Relaxed structures from a DFT study of an adatom of W on free-standing monolayer WSe2 (2H) under 2% biaxial tension

They can include metastable forms and reference structures, such as a clean host or a free molecule. Learned potentials proposed many of the starting structures, and made any amorphous part.

A slab (Se72W37, charge +1, net moment 1 μB), relaxed in HSE06:
109
Lattice="20.1177 0 0 -10.0589 17.4225 0 0 0 19" pbc="T T F"
Se 10.048 1.935 6.944
Se 13.401 1.932 6.927
Se 16.783 2.006 6.878
Se -1.661 4.849 6.935
Se 8.372 4.833 6.94
Se 11.729 4.84 6.929
Se 15.088 4.861 6.919
Se 0.013 7.747 6.946
Se 6.7 7.734 6.943
Se 10.056 7.738 6.929
Se 13.418 7.747 6.923
Se -3.34 7.754 6.929
Se 8.374 10.64 6.927
Se 11.754 10.636 6.919
Se -5.013 10.653 6.929
Se -1.66 10.656 6.943
Se 6.677 13.536 6.923
Se 10.129 13.531 6.877
Se -6.689 13.559 6.935
Se -3.343 13.56 6.946
Se 5.003 16.437 6.924
Se 8.361 16.442 6.904
Se -0.011 1.867 6.982
Se 3.337 1.927 6.957
Se 6.693 1.933 6.952
Se 1.673 4.82 6.954
Se 5.021 4.829 6.952
Se 3.356 7.736 6.952
Se 5.048 10.644 6.959
Se 1.692 10.651 6.955
Se 0.012 13.562 6.955
Se 3.358 13.554 6.959
Se -8.447 16.48 6.981
Se -5.047 16.461 6.954
Se -1.681 16.461 6.952
Se 1.684 16.472 6.959
W 16.733 0.042 8.501
W 15.085 2.914 8.546
W 10.067 11.607 8.546
W 8.402 14.469 8.5
W 3.33 -0.001 8.598
W 6.696 0 8.592
W 10.055 0.008 8.592
W 13.434 0.021 8.584
W 1.664 2.884 8.598
W 5.017 2.897 8.595
W 8.376 2.904 8.586
W 11.733 2.907 8.573
W 18.433 2.908 8.573
W -3.348 5.817 8.565
W 0.004 5.808 8.585
W 3.348 5.799 8.592
W 6.703 5.801 8.586
W 10.054 5.805 8.571
W 13.411 5.814 8.563
W -5.023 8.715 8.566
W -1.668 8.717 8.578
W 1.686 8.712 8.591
W 5.034 8.704 8.592
W 8.384 8.707 8.573
W 11.741 8.707 8.563
W -6.695 11.614 8.565
W -3.343 11.619 8.578
W 0.012 11.622 8.59
W 3.369 11.621 8.598
W 6.735 11.623 8.584
W -5.027 14.521 8.585
W -1.671 14.526 8.591
W 1.691 14.529 8.598
W 5.029 14.518 8.603
W 11.735 14.509 8.573
W 9.947 17.357 8.641
Se -0.039 1.914 10.227
Se 3.339 1.928 10.241
Se 6.7 1.935 10.231
Se 10.059 1.946 10.224
Se 13.42 1.965 10.21
Se 16.759 1.954 10.185
Se -1.681 4.846 10.214
Se 1.667 4.829 10.231
Se 5.027 4.835 10.231
Se 8.384 4.84 10.222
Se 11.737 4.847 10.207
Se 15.09 4.845 10.197
Se -3.351 7.747 10.21
Se 0.002 7.746 10.224
Se 3.355 7.736 10.231
Se 6.715 7.737 10.224
Se 10.066 7.741 10.207
Se 13.416 7.746 10.204
Se -5.025 10.646 10.21
Se 1.686 10.648 10.231
Se 5.052 10.644 10.225
Se 8.412 10.639 10.21
Se 11.74 10.646 10.197
Se -1.671 10.65 10.222
Se -6.702 13.543 10.214
Se 3.347 13.547 10.243
Se 10.072 13.536 10.185
Se -3.35 13.551 10.224
Se 0.005 13.558 10.231
Se -8.42 16.431 10.227
Se -5.043 16.451 10.231
Se -1.681 16.46 10.231
Se 1.686 16.475 10.225
Se 6.688 13.571 10.301
Se 5.039 16.429 10.301
W 7.596 15.999 10.423
Se 8.882 16.742 12.123

A slab (Se72W37), relaxed in HSE06:
109
Lattice="20.1177 0 0 -10.0589 17.4225 0 0 0 19" pbc="T T F"
Se 8.174 16.334 7.516
Se 13.376 1.938 7.748
Se 16.762 1.999 7.741
Se 11.681 4.821 7.743
Se 15.048 4.843 7.706
Se 10.016 7.705 7.743
Se 13.381 7.725 7.697
Se -3.351 7.777 7.677
Se 0.024 7.777 7.738
Se -4.999 10.631 7.678
Se 8.367 10.615 7.748
Se 11.719 10.61 7.707
Se -1.639 10.669 7.707
Se 1.711 10.666 7.746
Se 10.113 13.517 7.741
Se -3.312 13.554 7.738
Se 0.033 13.571 7.746
Se 10.004 1.934 7.791
Se -0.021 2.149 7.775
Se 8.319 4.802 7.809
Se -1.688 4.914 7.755
Se 1.679 4.861 7.842
Se 3.366 7.738 7.795
Se 6.677 7.696 7.791
Se 5.042 10.643 7.764
Se -6.647 13.504 7.756
Se 6.725 13.529 7.752
Se 3.382 13.567 7.753
Se -8.209 16.33 7.776
Se -5.01 16.446 7.843
Se -1.674 16.468 7.795
Se 1.68 16.467 7.764
Se 5.021 16.481 7.752
Se 6.605 1.933 7.875
Se 4.977 4.753 7.874
Se 3.191 1.842 8.079
W 9.987 17.382 8.909
W 16.801 0.05 9.338
W 16.71 5.875 9.333
W -1.678 8.742 9.345
W 15.081 8.707 9.318
W 13.443 11.534 9.333
W -3.327 11.597 9.345
W 8.444 14.525 9.338
W 13.412 0.016 9.397
W 11.708 2.904 9.399
W 15.058 2.923 9.368
W -1.746 3.026 9.438
W 10.028 5.789 9.404
W 13.379 5.805 9.351
W -0.012 5.895 9.422
W 1.68 8.747 9.399
W 5.035 8.725 9.423
W 8.369 8.687 9.399
W 11.717 8.684 9.351
W 0.025 11.629 9.372
W 3.377 11.634 9.396
W 6.72 11.606 9.397
W 10.06 11.578 9.368
W -8.312 14.397 9.439
W -4.959 14.464 9.422
W -1.643 14.504 9.399
W 1.705 14.529 9.396
W 5.061 14.537 9.384
W 0.015 17.42 9.423
W 8.343 2.884 9.465
W 3.343 5.838 9.475
W 6.669 5.783 9.464
W -3.331 17.398 9.476
W 4.952 2.859 9.56
W 1.515 3.083 9.652
W -6.631 17.193 9.653
W 0.923 0.532 10.943
Se 8.619 16.591 10.876
Se 13.403 1.953 11.029
Se 16.722 1.963 11.015
Se 11.727 4.845 11.024
Se 15.058 4.87 10.988
Se -1.789 5.014 11.015
Se 10.06 7.733 11.024
Se 13.408 7.741 10.976
Se -3.38 7.789 10.974
Se -0.029 7.833 11.032
Se -5.003 10.6 10.974
Se 8.393 10.63 11.029
Se 11.746 10.605 10.988
Se -1.664 10.654 10.994
Se 1.689 10.682 11.03
Se 5.045 10.674 11.049
Se -6.611 13.366 11.016
Se -3.289 13.48 11.032
Se 0.037 13.544 11.03
Se 10.062 13.5 11.016
Se 3.392 13.573 11.032
Se 6.766 13.584 11.002
Se 1.708 16.454 11.049
Se 5.088 16.49 11.002
Se 6.693 1.905 11.139
Se 10.062 1.929 11.067
Se 4.996 4.844 11.139
Se 8.374 4.835 11.082
Se 6.702 7.749 11.066
Se 3.351 7.81 11.069
Se -1.619 16.419 11.069
Se 1.651 5.06 11.163
Se -4.851 16.322 11.164
Se 3.205 1.851 11.258
Se -0.213 2.599 11.483
Se -7.915 15.938 11.484

A slab (Se72W37), relaxed in HSE06:
109
Lattice="20.1177 0 0 -10.0589 17.4225 0 0 0 19" pbc="T T F"
Se 8.591 16.333 7.516
Se 3.389 1.938 7.747
Se 0.003 1.999 7.741
Se 1.717 4.843 7.705
Se 5.084 4.821 7.742
Se 3.384 7.726 7.695
Se 6.749 7.706 7.742
Se -3.376 7.776 7.736
Se -0.001 7.777 7.676
Se 1.647 10.632 7.676
Se 5.047 10.611 7.706
Se 8.398 10.615 7.747
Se -5.064 10.665 7.745
Se -1.713 10.668 7.705
Se 6.652 13.517 7.741
Se -3.386 13.571 7.745
Se -0.04 13.555 7.737
Se 6.761 1.934 7.79
Se 16.786 2.149 7.774
Se 8.446 4.803 7.808
Se -1.665 4.914 7.755
Se 15.086 4.86 7.842
Se 10.088 7.696 7.79
Se 13.399 7.738 7.794
Se 11.723 10.643 7.763
Se 3.295 13.505 7.755
Se 10.04 13.529 7.752
Se -6.734 13.567 7.753
Se 4.857 16.332 7.777
Se 1.658 16.446 7.843
Se -8.373 16.481 7.752
Se -5.032 16.467 7.763
Se -1.678 16.468 7.794
Se 10.161 1.933 7.874
Se 11.788 4.752 7.873
Se 13.573 1.842 8.079
W 6.78 17.383 8.91
W 20.083 0.049 9.338
W 3.385 5.806 9.35
W 0.055 5.874 9.332
W -1.674 8.742 9.343
W 1.684 8.707 9.316
W 5.048 8.684 9.35
W 3.322 11.535 9.332
W -0.025 11.598 9.344
W 8.322 14.524 9.339
W 3.354 0.016 9.397
W 1.708 2.923 9.367
W 5.057 2.904 9.398
W -1.607 3.025 9.438
W 6.737 5.79 9.402
W -3.341 5.895 9.421
W -5.033 8.747 9.397
W 8.396 8.687 9.398
W 11.73 8.725 9.422
W -3.378 11.629 9.371
W 6.705 11.579 9.368
W 10.045 11.606 9.397
W 13.388 11.634 9.395
W 4.959 14.398 9.439
W -5.057 14.529 9.395
W -1.709 14.504 9.398
W 1.607 14.464 9.422
W 11.705 14.536 9.384
W -3.368 17.42 9.422
W 8.422 2.884 9.463
W 10.096 5.783 9.463
W 13.422 5.837 9.474
W -0.021 17.399 9.475
W 11.812 2.859 9.56
W 15.25 3.081 9.653
W 3.278 17.194 9.655
W 15.842 0.533 10.944
Se 8.147 16.591 10.876
Se 0.043 1.963 11.015
Se 3.363 1.954 11.028
Se 5.037 4.846 11.023
Se 1.707 4.87 10.987
Se -1.564 5.014 11.014
Se 3.357 7.741 10.974
Se 6.705 7.733 11.023
Se -3.323 7.833 11.031
Se 0.027 7.79 10.973
Se 1.65 10.601 10.973
Se 5.019 10.605 10.987
Se 8.372 10.629 11.028
Se -5.042 10.681 11.029
Se -1.689 10.654 10.993
Se 11.721 10.673 11.048
Se 3.258 13.366 11.015
Se -3.389 13.544 11.029
Se -0.063 13.48 11.031
Se 6.704 13.5 11.016
Se -6.744 13.573 11.032
Se 10 13.583 11.002
Se -8.44 16.489 11.002
Se -5.06 16.454 11.048
Se 6.703 1.929 11.065
Se 10.071 1.905 11.138
Se 8.39 4.835 11.08
Se 11.768 4.844 11.138
Se 10.063 7.749 11.065
Se 13.414 7.81 11.068
Se -1.734 16.419 11.068
Se 15.115 5.059 11.162
Se 1.498 16.321 11.164
Se 13.557 1.851 11.259
Se 16.979 2.599 11.484
Se 4.562 15.939 11.483

A slab (Se72W37, charge -1, net moment 1 μB), relaxed in HSE06:
109
Lattice="20.1177 0 0 -10.0589 17.4225 0 0 0 19" pbc="T T F"
Se -6.447 13.37 7.495
Se 6.45 13.369 7.494
Se 10.061 13.504 7.546
Se -8.116 16.279 7.497
Se 8.119 16.277 7.496
Se -4.953 10.565 7.649
Se 4.956 10.565 7.648
Se 8.359 10.595 7.615
Se 11.763 10.595 7.615
Se -3.256 13.515 7.646
Se 3.259 13.515 7.646
Se 10.061 1.942 7.695
Se 6.685 1.951 7.716
Se 13.437 1.951 7.716
Se 5.012 4.836 7.734
Se 8.378 4.828 7.698
Se 11.744 4.828 7.698
Se 15.11 4.836 7.735
Se -3.325 7.725 7.706
Se 0.002 7.735 7.739
Se 3.328 7.725 7.706
Se 6.692 7.708 7.68
Se 10.061 7.715 7.67
Se 13.429 7.708 7.68
Se -1.648 10.616 7.679
Se 1.651 10.616 7.679
Se 0.002 13.53 7.665
Se -4.952 16.445 7.663
Se 4.955 16.445 7.663
Se -1.651 16.457 7.675
Se 1.655 16.457 7.675
Se 3.27 2 7.804
Se 16.853 2 7.805
Se -1.658 4.869 7.817
Se 1.661 4.868 7.817
Se 0.002 2 7.991
W 10.06 15.789 9.034
W -8 14.308 9.146
W 8.004 14.307 9.145
W 10.061 11.589 9.201
W 10.061 -0.001 9.325
W 8.386 2.901 9.339
W 11.736 2.9 9.339
W 6.712 5.802 9.344
W 10.061 5.798 9.326
W 13.409 5.802 9.345
W -5.01 8.684 9.322
W 5.014 8.684 9.321
W 8.376 8.701 9.292
W 11.746 8.701 9.293
W -6.632 11.55 9.253
W 6.635 11.549 9.252
W -3.312 11.591 9.303
W 0.002 11.608 9.324
W 3.315 11.59 9.303
W -4.942 14.445 9.266
W 4.945 14.445 9.265
W -1.64 14.51 9.31
W 1.643 14.51 9.31
W -6.623 17.406 9.298
W -3.316 17.407 9.321
W 3.319 17.407 9.321
W 6.627 17.404 9.298
W 5.024 2.917 9.384
W 15.098 2.916 9.384
W -3.369 5.855 9.393
W 0.002 5.882 9.447
W 3.373 5.855 9.392
W -1.671 8.724 9.358
W 1.674 8.724 9.357
W -1.653 3.049 9.562
W 1.658 3.046 9.561
W -0.003 0.573 9.965
Se 10.061 13.666 10.694
Se 10.061 7.755 10.938
Se -5 10.618 10.937
Se 5.004 10.617 10.936
Se 8.395 10.672 10.883
Se 11.726 10.672 10.883
Se -6.55 13.434 10.948
Se 6.553 13.433 10.947
Se -3.3 13.527 10.941
Se 3.303 13.526 10.94
Se -8.243 16.365 10.89
Se -4.978 16.401 10.929
Se 4.981 16.4 10.928
Se 8.244 16.361 10.89
Se 3.399 1.894 11.032
Se 6.723 1.917 10.979
Se 10.061 1.93 10.973
Se 13.399 1.917 10.98
Se 16.724 1.894 11.032
Se 8.395 4.837 10.976
Se 11.727 4.837 10.976
Se 5.058 4.855 11.013
Se 15.063 4.854 11.014
Se -3.365 7.791 11.007
Se 0.002 7.828 11.037
Se 3.368 7.791 11.007
Se 6.72 7.752 10.959
Se 13.401 7.753 10.96
Se -1.668 10.663 10.977
Se 1.672 10.663 10.977
Se 0.002 13.542 10.964
Se -1.657 16.441 10.964
Se 1.661 16.44 10.964
Se -1.728 5.019 11.109
Se 1.732 5.017 11.108
Se 0.003 2.483 11.506

A slab (Se72W37, charge -1, net moment 1 μB), relaxed in HSE06:
109
Lattice="20.1177 0 0 -10.0589 17.4225 0 0 0 19" pbc="T T F"
Se 8.656 16.297 7.475
Se 1.705 4.84 7.743
Se 3.379 7.729 7.732
Se -0.003 7.771 7.717
Se 1.651 10.636 7.717
Se 5.044 10.622 7.743
Se -1.707 10.665 7.74
Se 3.384 1.938 7.772
Se 6.755 1.935 7.819
Se -0.015 1.993 7.777
Se 5.075 4.824 7.774
Se 8.439 4.807 7.838
Se -1.679 4.901 7.799
Se 6.742 7.712 7.774
Se 10.085 7.701 7.818
Se 13.402 7.74 7.825
Se -3.374 7.772 7.776
Se 8.397 10.619 7.772
Se 11.734 10.636 7.786
Se -5.053 10.66 7.773
Se 3.298 13.523 7.799
Se 6.649 13.535 7.777
Se 10.07 13.508 7.763
Se -6.712 13.555 7.769
Se -3.375 13.565 7.773
Se -0.035 13.555 7.776
Se -8.34 16.467 7.763
Se -5.021 16.462 7.786
Se -1.678 16.465 7.825
Se 10.148 1.929 7.908
Se 16.76 2.112 7.865
Se 11.786 4.766 7.908
Se 15.082 4.872 7.871
Se 1.646 16.444 7.871
Se 4.875 16.372 7.866
Se 13.556 1.853 8.114
W 6.899 17.312 8.978
W 20.106 0.005 9.342
W 8.373 14.527 9.342
W 3.367 0.01 9.418
W 1.702 2.913 9.395
W 5.05 2.903 9.425
W 3.378 5.806 9.384
W 6.73 5.794 9.431
W 0.045 5.868 9.372
W -5.032 8.749 9.431
W -1.673 8.742 9.381
W 1.682 8.708 9.355
W 5.044 8.691 9.384
W 8.393 8.694 9.425
W 11.732 8.728 9.449
W 3.323 11.547 9.372
W -3.372 11.626 9.402
W -0.025 11.597 9.381
W 6.711 11.589 9.395
W 10.058 11.598 9.418
W 13.399 11.629 9.419
W -5.048 14.523 9.419
W -1.71 14.502 9.431
W 11.731 14.522 9.396
W -3.369 17.417 9.449
W 8.412 2.887 9.491
W -1.627 3.02 9.483
W 10.088 5.791 9.491
W -3.35 5.896 9.464
W 13.423 5.851 9.512
W 4.953 14.417 9.484
W 1.602 14.472 9.464
W -0.032 17.392 9.512
W 11.794 2.87 9.593
W 15.203 3.127 9.7
W 3.216 17.212 9.7
W 15.794 0.561 10.851
Se 8.247 16.533 10.931
Se 0.036 1.931 11.029
Se 1.701 4.858 11.019
Se 3.355 7.742 11.009
Se 0.025 7.786 11.01
Se 1.653 10.604 11.01
Se 5.025 10.617 11.019
Se -1.687 10.654 11.029
Se 6.728 13.522 11.029
Se 10.026 13.573 11.017
Se -8.418 16.472 11.017
Se 3.358 1.946 11.053
Se 6.695 1.929 11.092
Se 5.032 4.845 11.051
Se 8.384 4.839 11.107
Se -1.577 5.005 11.057
Se 6.703 7.739 11.051
Se -3.324 7.837 11.067
Se 10.06 7.756 11.092
Se 13.41 7.82 11.101
Se 8.376 10.638 11.053
Se -5.038 10.682 11.059
Se 11.728 10.674 11.072
Se 3.26 13.382 11.058
Se -3.387 13.541 11.059
Se -0.066 13.479 11.068
Se -6.732 13.566 11.054
Se -5.056 16.448 11.072
Se -1.744 16.418 11.101
Se 10.054 1.908 11.168
Se 11.757 4.858 11.168
Se 15.105 5.086 11.222
Se 1.471 16.317 11.223
Se 13.501 1.885 11.277
Se 16.945 2.585 11.525
Se 4.558 15.974 11.525

A slab (Se72W37, charge -2), relaxed in HSE06:
109
Lattice="20.1177 0 0 -10.0589 17.4225 0 0 0 19" pbc="T T F"
Se 8.045 16.26 7.443
Se -3.348 7.758 7.746
Se -5.014 10.644 7.746
Se 3.319 13.531 7.746
Se 6.642 13.473 7.727
Se 4.93 16.437 7.727
Se 10.027 1.938 7.81
Se 13.395 1.939 7.769
Se 16.811 1.978 7.8
Se 8.347 4.819 7.833
Se 11.712 4.833 7.779
Se 15.083 4.836 7.764
Se -1.656 4.871 7.835
Se 3.359 7.742 7.821
Se 6.692 7.715 7.81
Se 10.041 7.726 7.779
Se 13.399 7.736 7.753
Se 0.012 7.759 7.794
Se 1.677 10.645 7.768
Se 5.013 10.623 7.769
Se 8.377 10.631 7.769
Se 11.729 10.644 7.764
Se -1.663 10.655 7.755
Se -6.668 13.552 7.836
Se -3.333 13.553 7.794
Se -0.002 13.551 7.768
Se 10.119 13.57 7.801
Se -1.674 16.459 7.821
Se 1.647 16.452 7.769
Se 6.651 1.931 7.902
Se 4.998 4.794 7.902
Se 1.692 4.884 7.869
Se -4.983 16.445 7.87
Se 0.047 2.069 7.96
Se -8.244 16.429 7.96
Se 3.27 1.887 8.112
W 9.742 17.24 9.036
W 8.3 14.497 9.319
W 6.645 17.362 9.318
W 11.729 2.902 9.421
W 15.077 2.899 9.402
W 10.051 5.803 9.431
W 13.402 5.806 9.398
W -3.38 5.854 9.403
W -5.031 8.71 9.381
W -1.682 8.737 9.402
W 1.676 8.746 9.434
W 5.033 8.728 9.439
W 8.378 8.706 9.421
W 11.729 8.704 9.399
W -6.679 11.568 9.404
W -3.333 11.597 9.402
W 0.007 11.619 9.405
W 3.345 11.615 9.404
W 6.683 11.587 9.4
W 10.049 11.608 9.402
W -1.646 14.501 9.435
W 1.673 14.511 9.404
W 4.989 14.495 9.369
W 0.017 17.416 9.439
W 3.317 17.417 9.4
W 8.38 2.894 9.483
W -1.689 3.001 9.527
W 6.697 5.81 9.483
W 0.013 5.889 9.488
W 3.35 5.866 9.513
W -8.305 14.459 9.528
W -4.952 14.489 9.489
W -3.303 17.389 9.514
W 5.024 2.9 9.589
W 1.644 3.168 9.71
W -6.493 17.262 9.71
W 1.054 0.608 10.663
Se 8.352 16.437 10.934
Se 13.412 1.93 11.045
Se 16.734 1.878 11.022
Se 15.074 4.839 11.035
Se 13.412 7.743 11.027
Se -3.373 7.778 11.035
Se -5.009 10.612 11.035
Se 11.728 10.635 11.035
Se -1.667 10.652 11.044
Se 8.377 10.65 11.045
Se 3.351 13.549 11.037
Se 6.679 13.544 11.005
Se 9.993 13.554 11.023
Se 5.01 16.435 11.005
Se 10.086 1.929 11.084
Se 8.396 4.847 11.1
Se 11.742 4.842 11.053
Se -1.75 4.985 11.09
Se 10.064 7.748 11.053
Se -0.022 7.835 11.082
Se 3.363 7.829 11.1
Se 6.713 7.77 11.084
Se 1.677 10.677 11.058
Se 5.022 10.668 11.06
Se -6.616 13.414 11.091
Se -3.284 13.485 11.083
Se 0.027 13.535 11.058
Se -1.597 16.419 11.1
Se 1.69 16.437 11.06
Se 6.748 1.918 11.164
Se 5.036 4.885 11.164
Se 3.356 1.937 11.268
Se 1.688 5.107 11.25
Se -4.792 16.33 11.251
Se -0.112 2.55 11.556
Se -7.906 16.05 11.557

A slab (Se72W37, charge -2, net moment 2 μB), relaxed in HSE06:
109
Lattice="20.1177 0 0 -10.0589 17.4225 0 0 0 19" pbc="T T F"
Se -7.915 16.413 7.517
Se 7.81 16.244 7.607
Se -6.537 13.496 7.737
Se 3.438 2.031 7.846
Se 5.09 4.868 7.845
Se 3.349 7.746 7.807
Se 6.739 7.75 7.813
Se 10.107 7.746 7.833
Se 1.635 10.637 7.836
Se 4.965 10.604 7.802
Se 8.388 10.667 7.777
Se 11.769 10.674 7.806
Se 6.497 13.432 7.772
Se 10.066 13.706 7.77
Se -4.881 16.48 7.847
Se 10.118 1.944 7.92
Se 6.787 1.953 7.889
Se 1.691 4.845 7.877
Se 8.447 4.846 7.863
Se 11.798 4.828 7.907
Se 15.142 4.782 7.948
Se -1.638 4.856 7.885
Se -3.335 7.729 7.882
Se 0.002 7.745 7.862
Se 13.454 7.725 7.866
Se -4.988 10.632 7.851
Se -1.675 10.641 7.855
Se -0.024 13.547 7.877
Se 3.246 13.52 7.851
Se -3.295 13.551 7.863
Se 4.826 16.409 7.887
Se -1.641 16.466 7.897
Se 1.623 16.454 7.917
Se 13.471 1.938 7.96
Se 16.883 1.894 8.082
Se 0.053 1.687 8.247
W 10.006 16.33 8.658
W -8.14 14.524 9.326
W 3.508 0.1 9.424
W 5.028 8.695 9.443
W 8.413 8.743 9.436
W 6.648 11.546 9.428
W 10.064 11.679 9.393
W 8.1 14.417 9.4
W 6.769 0.01 9.535
W 5.106 2.946 9.501
W 8.44 2.934 9.529
W 0.02 5.849 9.531
W 6.763 5.839 9.476
W 10.103 5.831 9.503
W 13.455 5.817 9.543
W 3.395 5.854 9.468
W -5.011 8.719 9.504
W -1.663 8.726 9.506
W 1.689 8.716 9.476
W 11.768 8.74 9.464
W -6.665 11.642 9.455
W -3.331 11.615 9.5
W -0.017 11.603 9.503
W 3.304 11.58 9.474
W 4.895 14.439 9.503
W -4.982 14.512 9.472
W -1.664 14.524 9.53
W 1.624 14.491 9.533
W 10.046 0.004 9.562
W 11.78 2.911 9.57
W 15.148 2.872 9.612
W 1.842 2.984 9.576
W -3.308 5.826 9.551
W 6.481 17.225 9.604
W 3.266 17.403 9.578
W -1.55 3.107 9.675
W 19.149 0.494 10.34
Se -8.567 16.621 10.752
Se 10.085 13.672 10.921
Se 8.416 10.695 11.046
Se 5.085 4.897 11.115
Se 8.421 4.889 11.142
Se 0.032 7.788 11.142
Se 3.382 7.764 11.108
Se 6.744 7.787 11.085
Se 10.082 7.8 11.099
Se 13.419 7.785 11.142
Se 1.663 10.625 11.129
Se 5.004 10.597 11.088
Se -5.03 10.667 11.124
Se 11.715 10.719 11.058
Se 6.567 13.394 11.119
Se -3.349 13.549 11.144
Se -6.671 13.574 11.119
Se -5.017 16.462 11.125
Se 13.434 1.927 11.229
Se 16.906 1.861 11.234
Se 3.479 1.957 11.154
Se 6.761 1.971 11.158
Se 10.082 1.958 11.192
Se 1.775 4.95 11.155
Se 11.763 4.877 11.174
Se 15.131 4.85 11.2
Se -3.342 7.783 11.156
Se -1.679 10.648 11.151
Se -0.028 13.517 11.17
Se 3.274 13.471 11.156
Se 4.826 16.331 11.233
Se -1.675 16.447 11.197
Se 1.609 16.417 11.204
Se -1.637 5.008 11.267
Se 7.918 16.059 11.397
Se 0.2 2.355 11.483

A slab (Se72W37, charge -1, net moment 1 μB), relaxed in HSE06:
109
Lattice="20.1177 0 0 -10.0589 17.4225 0 0 0 19" pbc="T T F"
Se 8.111 16.297 7.474
Se 15.062 4.84 7.743
Se 13.388 7.729 7.732
Se -3.348 7.772 7.717
Se -5.002 10.637 7.717
Se 11.723 10.623 7.743
Se -1.644 10.666 7.74
Se 10.011 1.935 7.818
Se 13.382 1.938 7.772
Se 16.782 1.993 7.777
Se 8.327 4.808 7.838
Se 11.692 4.825 7.774
Se -1.672 4.902 7.8
Se 3.365 7.74 7.825
Se 6.682 7.702 7.818
Se 10.025 7.713 7.774
Se 0.023 7.773 7.776
Se 5.033 10.637 7.786
Se 8.37 10.62 7.772
Se 1.702 10.66 7.773
Se -6.649 13.524 7.8
Se 6.697 13.509 7.763
Se 10.117 13.536 7.778
Se -3.316 13.555 7.776
Se 0.024 13.566 7.773
Se 3.361 13.555 7.768
Se -1.673 16.466 7.825
Se 1.67 16.463 7.786
Se 4.989 16.467 7.763
Se 6.618 1.93 7.908
Se 0.007 2.112 7.866
Se 4.981 4.766 7.908
Se 1.685 4.872 7.872
Se -8.226 16.372 7.867
Se -4.997 16.445 7.872
Se 3.21 1.853 8.114
W 9.867 17.312 8.979
W 16.779 0.005 9.342
W 8.394 14.528 9.342
W 13.4 0.011 9.417
W 11.717 2.904 9.425
W 15.065 2.913 9.396
W 10.036 5.794 9.432
W 13.389 5.806 9.384
W 16.722 5.868 9.373
W -1.678 8.743 9.381
W 1.681 8.749 9.431
W 5.035 8.728 9.449
W 8.373 8.695 9.425
W 11.723 8.692 9.384
W 15.085 8.709 9.355
W 13.444 11.547 9.373
W -3.326 11.597 9.381
W 0.021 11.627 9.402
W 3.368 11.63 9.418
W 6.709 11.599 9.418
W 10.055 11.589 9.396
W -1.641 14.503 9.431
W 1.697 14.523 9.418
W 5.036 14.522 9.396
W 0.018 17.418 9.449
W 8.355 2.887 9.491
W -1.724 3.021 9.484
W 6.678 5.792 9.491
W -0.001 5.896 9.464
W 3.344 5.852 9.512
W -8.304 14.418 9.484
W -4.953 14.473 9.464
W -3.319 17.393 9.512
W 4.972 2.87 9.593
W 1.564 3.127 9.7
W -6.568 17.213 9.7
W 0.972 0.561 10.852
Se 8.519 16.533 10.933
Se 16.731 1.931 11.029
Se 15.066 4.859 11.019
Se 13.411 7.743 11.009
Se -3.376 7.786 11.01
Se -5.004 10.605 11.01
Se 11.741 10.618 11.019
Se -1.663 10.654 11.029
Se 10.038 13.523 11.029
Se 6.741 13.574 11.017
Se 5.067 16.473 11.017
Se 10.071 1.93 11.092
Se 13.408 1.947 11.053
Se 8.383 4.839 11.107
Se 11.734 4.845 11.051
Se -1.774 5.006 11.058
Se 10.064 7.739 11.051
Se -0.027 7.837 11.068
Se 3.356 7.821 11.101
Se 6.707 7.757 11.092
Se 8.39 10.638 11.053
Se 1.687 10.683 11.059
Se 5.039 10.674 11.072
Se -6.611 13.383 11.058
Se -3.285 13.48 11.068
Se 0.036 13.541 11.059
Se 3.381 13.567 11.054
Se -1.607 16.418 11.101
Se 1.705 16.448 11.072
Se 6.712 1.909 11.168
Se 5.01 4.858 11.168
Se 1.662 5.087 11.222
Se -4.822 16.318 11.222
Se 3.265 1.885 11.278
Se -0.178 2.586 11.526
Se -7.909 15.975 11.526
